Relaxed structures: Immm K2PtS2(001) on C2/c BiVO4(010)

2 cells of K2PtS2(001) on 2 of BiVO4(010), with [010] along [100]; the film is strained by +2.5% and +0.2% in the plane and −0.6% along its normal. The learned potential PET-MAD placed the film on the substrate, for up to three pairs of terminations. DFT then relaxed up to 6 Å on each side of the interface, with the rest of the substrate held and the rest of the film rigid, and the same atoms of each slab alone.

The interface (16 Bi, 20 K, 64 O, 10 Pt, 20 S and 16 V atoms), relaxed in r2SCAN+rVV10:
146
Lattice="-5.1087 5.1177 0 -5.112 -5.1177 0 0 0 60.48" pbc="T T F"
O -4.595 -1.139 7.264
O -8.204 1.145 7.259
O -3.094 1.145 7.259
O -4.593 3.979 7.264
Bi -6.381 -2.555 8.235
V -8.945 0.001 8.201
V -3.835 0.001 8.201
Bi -6.38 2.562 8.235
O -5.147 -4.286 9.107
O -7.616 -0.827 9.088
O -2.506 -0.827 9.088
O -5.145 0.831 9.107
O -5.132 -1.796 10.04
O -7.636 1.801 10.047
O -2.525 1.801 10.047
O -5.131 3.321 10.04
V -3.833 -2.56 10.942
Bi -6.386 -0.001 10.944
Bi -1.275 -0.001 10.944
V -3.831 2.557 10.942
O -4.519 -3.791 11.888
O -8.263 -1.323 11.882
O -3.153 -1.323 11.882
O -4.517 1.327 11.888
O -5.676 -1.288 12.99
O -7.1 1.288 12.99
O -1.99 1.288 12.99
O -5.674 3.829 12.99
V -6.389 -2.559 13.912
Bi -8.943 0 13.907
Bi -3.833 0 13.907
V -6.387 2.559 13.912
O -5.112 -3.282 14.828
O -7.666 -1.835 14.828
O -2.555 -1.835 14.828
O -5.11 1.835 14.828
O -5.111 -0.724 15.867
O -7.665 0.723 15.867
O -2.555 0.723 15.867
O -5.109 4.394 15.867
Bi -3.834 -2.559 16.788
V -6.388 0 16.783
V -1.278 0 16.783
Bi -3.832 2.559 16.788
O -5.676 -3.847 17.704
O -7.101 -1.271 17.704
O -1.991 -1.271 17.704
O -5.675 1.271 17.704
O -4.546 -1.271 18.772
O -8.23 1.271 18.772
O -3.12 1.271 18.772
O -4.544 3.847 18.772
Bi -6.389 -2.559 19.689
V -8.943 0 19.694
V -3.833 0 19.694
Bi -6.387 2.559 19.689
O -5.112 -4.394 20.61
O -7.666 -0.724 20.61
O -2.556 -0.723 20.61
O -5.11 0.723 20.61
O -5.111 -1.835 21.649
O -7.665 1.835 21.649
O -2.555 1.835 21.649
O -5.109 3.282 21.649
V -3.834 -2.559 22.565
Bi -6.388 0 22.57
Bi -1.278 0 22.57
V -3.832 2.559 22.565
O -4.547 -3.829 23.487
O -8.231 -1.288 23.487
O -3.12 -1.288 23.487
O -4.545 1.288 23.487
O -5.704 -1.288 24.645
O -7.087 1.327 24.565
O -1.96 1.288 24.641
O -5.686 3.793 24.565
Bi -3.83 0.001 25.436
Bi -8.939 0.003 25.479
V -6.385 2.56 25.508
V -6.387 -2.56 25.566
O -2.574 -1.776 26.404
O -5.084 1.78 26.397
O -5.043 -3.277 26.466
O -7.726 -1.829 26.466
O -7.723 0.826 27.339
O -5.04 4.294 27.343
O -5.152 -0.789 27.543
O -2.487 0.814 27.514
Bi -3.817 -2.501 28.191
Bi -3.833 2.507 28.185
V -6.552 -0.045 28.345
V -1.11 0.051 28.338
O -5.301 -3.955 29.24
O -7.474 -1.174 29.231
O -1.708 -1.093 29.361
O -5.999 1.1 29.388
K -8.873 0.039 31.32
K -6.335 2.606 31.521
Pt -6.333 -2.513 33.127
S -3.974 -2.32 33.108
S -6.125 -0.168 33.149
Pt -3.776 0.045 33.115
S -1.426 0.261 33.142
S -3.581 2.411 33.112
K -8.887 0.047 34.902
K -6.331 2.607 34.931
K -5.045 -1.242 35.975
K -2.506 1.335 35.974
S -4.868 -3.979 37.765
S -2.312 -1.42 37.765
S -7.796 -1.046 37.766
Pt -7.609 1.326 37.762
S -5.24 1.513 37.766
Pt -5.053 3.885 37.762
K -5.056 -1.233 39.538
K -2.499 1.326 39.538
K -8.887 0.048 40.616
K -6.331 2.607 40.616
Pt -6.332 -2.512 42.387
S -3.964 -2.325 42.391
S -6.144 -0.14 42.39
Pt -3.776 0.047 42.387
S -1.408 0.234 42.391
S -3.588 2.418 42.39
K -8.888 0.047 44.162
K -6.332 2.606 44.162
K -5.054 -1.231 45.24
K -2.498 1.327 45.24
S -4.868 -3.979 47.014
S -2.312 -1.42 47.014
S -7.796 -1.046 47.015
Pt -7.609 1.326 47.011
S -5.24 1.513 47.015
Pt -5.053 3.885 47.011
K -5.056 -1.233 48.819
K -2.5 1.326 48.819
K -8.889 0.051 49.808
K -6.332 2.61 49.808
Pt -6.332 -2.514 51.692
S -3.967 -2.319 51.694
S -6.141 -0.148 51.691
Pt -3.776 0.045 51.692
S -1.411 0.239 51.694
S -3.585 2.411 51.691
K -8.881 0.049 53.157
K -6.325 2.607 53.157

The strained slab of Immm K2PtS2(001) alone (20 K, 10 Pt and 20 S atoms), relaxed in r2SCAN+rVV10:
50
Lattice="-5.1087 5.1177 0 -5.112 -5.1177 0 0 0 34.56" pbc="T T F"
K -8.884 0.044 6.507
K -6.329 2.603 6.51
Pt -6.331 -2.514 7.961
S -3.967 -2.321 7.974
S -6.14 -0.149 7.975
Pt -3.775 0.044 7.96
S -1.411 0.238 7.974
S -3.583 2.41 7.975
K -8.887 0.046 9.846
K -6.33 2.604 9.846
K -5.054 -1.234 10.82
K -2.497 1.324 10.819
Pt -7.608 1.325 12.65
Pt -5.052 3.884 12.65
S -4.867 -3.98 12.653
S -2.311 -1.421 12.653
S -7.795 -1.047 12.654
S -5.239 1.512 12.654
K -5.054 -1.234 14.425
K -2.498 1.325 14.425
K -8.886 0.047 15.503
K -6.33 2.606 15.503
Pt -6.331 -2.514 17.274
S -3.963 -2.326 17.278
S -6.143 -0.142 17.277
Pt -3.775 0.045 17.274
S -1.407 0.232 17.278
S -3.587 2.417 17.277
K -8.887 0.045 19.049
K -6.331 2.604 19.049
K -5.053 -1.233 20.128
K -2.498 1.326 20.128
S -4.867 -3.98 21.901
S -2.311 -1.421 21.901
S -7.795 -1.047 21.902
Pt -7.608 1.325 21.898
S -5.239 1.512 21.902
Pt -5.052 3.884 21.898
K -5.055 -1.234 23.706
K -2.499 1.324 23.706
K -8.887 0.05 24.695
K -6.332 2.609 24.695
Pt -6.331 -2.515 26.579
S -3.966 -2.321 26.582
S -6.14 -0.149 26.579
Pt -3.775 0.044 26.579
S -1.409 0.238 26.582
S -3.584 2.41 26.579
K -8.88 0.047 28.044
K -6.324 2.606 28.044

The interface (16 Bi, 20 K, 64 O, 10 Pt, 20 S and 16 V atoms), relaxed in r2SCAN+rVV10:
146
Lattice="-5.1087 5.1177 0 -5.112 -5.1177 0 0 0 60.48" pbc="T T F"
O -4.989 -1.79 7.417
O -7.814 1.825 7.388
O -2.704 1.825 7.388
O -4.987 3.327 7.417
V -3.837 -2.558 8.344
V -3.836 2.559 8.344
Bi -6.379 -0.02 8.375
Bi -1.269 -0.02 8.375
O -4.661 -3.889 9.229
O -8.112 -1.245 9.241
O -3.001 -1.245 9.241
O -4.659 1.229 9.229
O -5.63 -1.258 10.187
O -7.146 1.259 10.186
O -2.035 1.259 10.186
O -5.629 3.86 10.187
V -6.392 -2.56 11.086
Bi -8.941 0.001 11.09
Bi -3.83 0.001 11.09
V -6.391 2.558 11.086
O -5.154 -3.247 12.026
O -7.625 -1.872 12.031
O -2.515 -1.872 12.031
O -5.153 1.871 12.026
O -5.111 -0.724 13.118
O -7.665 0.723 13.118
O -2.555 0.723 13.118
O -5.109 4.394 13.118
Bi -3.834 -2.559 14.039
V -6.388 0 14.034
V -1.278 0 14.034
Bi -3.832 2.559 14.039
O -5.676 -3.847 14.956
O -7.101 -1.271 14.956
O -1.991 -1.271 14.956
O -5.675 1.271 14.956
O -4.546 -1.271 16.023
O -8.23 1.271 16.023
O -3.12 1.271 16.023
O -4.544 3.847 16.023
Bi -6.389 -2.559 16.94
V -8.943 0 16.945
V -3.833 0 16.945
Bi -6.387 2.559 16.94
O -5.112 -4.394 17.861
O -7.666 -0.724 17.861
O -2.556 -0.723 17.861
O -5.11 0.723 17.861
O -5.111 -1.835 18.9
O -7.665 1.835 18.9
O -2.555 1.835 18.9
O -5.109 3.282 18.9
V -3.834 -2.559 19.816
Bi -6.388 0 19.821
Bi -1.278 0 19.821
V -3.832 2.559 19.816
O -4.547 -3.829 20.738
O -8.231 -1.288 20.738
O -3.12 -1.288 20.738
O -4.545 1.288 20.738
O -5.676 -1.288 21.805
O -7.1 1.288 21.805
O -1.99 1.288 21.805
O -5.674 3.829 21.805
V -6.389 -2.559 22.727
Bi -8.943 0 22.722
Bi -3.833 0 22.722
V -6.387 2.559 22.727
O -5.112 -3.282 23.643
O -7.666 -1.835 23.643
O -2.555 -1.835 23.643
O -5.11 1.835 23.643
O -5.148 -0.703 24.709
O -7.629 0.703 24.71
O -2.531 0.687 24.78
O -5.132 4.43 24.777
Bi -3.835 -2.557 25.621
V -6.388 0.001 25.643
Bi -3.833 2.56 25.584
V -1.276 0.001 25.721
O -5.615 1.3 26.546
O -5.65 -3.781 26.611
O -7.165 -1.294 26.55
O -2.025 -1.33 26.613
O -4.652 -1.334 27.5
O -8.128 1.346 27.509
O -3.015 1.27 27.617
O -4.662 3.867 27.598
Bi -6.443 -2.49 28.331
Bi -6.341 2.506 28.329
V -3.779 -0.106 28.447
V -8.999 0.107 28.445
O -5.021 -4.151 29.406
O -2.642 -0.976 29.398
O -7.863 -0.557 29.415
O -4.915 0.531 29.431
K -3.846 -2.547 31.344
K -1.288 0.007 31.465
S -6.593 -2.354 33.03
S -6.208 2.367 33.03
Pt -3.844 2.566 33.04
S -8.744 -0.203 33.08
Pt -6.4 0.007 33.052
S -4.055 0.218 33.082
K -3.847 -2.551 34.839
K -1.289 0.006 34.857
K -7.668 -1.286 35.899
K -5.138 1.296 35.899
Pt -5.127 -3.833 37.688
S -4.939 -1.462 37.691
Pt -2.571 -1.275 37.688
S -2.383 1.097 37.691
S -7.867 1.471 37.692
S -5.311 4.03 37.692
K -7.682 -1.274 39.463
K -5.126 1.284 39.463
K -3.849 -2.553 40.541
K -1.293 0.006 40.541
S -6.591 -2.367 42.316
S -8.771 -0.182 42.315
Pt -6.403 0.005 42.312
S -4.035 0.192 42.316
S -6.215 2.377 42.315
Pt -3.847 2.564 42.312
K -3.85 -2.554 44.088
K -1.294 0.005 44.088
K -7.681 -1.273 45.166
K -5.125 1.286 45.166
Pt -5.127 -3.833 46.937
S -4.939 -1.462 46.94
Pt -2.571 -1.275 46.937
S -2.383 1.097 46.94
S -7.867 1.471 46.941
S -5.311 4.03 46.941
K -7.683 -1.275 48.745
K -5.127 1.284 48.745
K -3.851 -2.549 49.734
K -1.295 0.01 49.734
S -6.593 -2.361 51.62
S -8.768 -0.19 51.617
Pt -6.403 0.003 51.617
S -4.037 0.198 51.62
S -6.212 2.369 51.617
Pt -3.847 2.562 51.617
K -3.843 -2.552 53.082
K -1.287 0.007 53.082
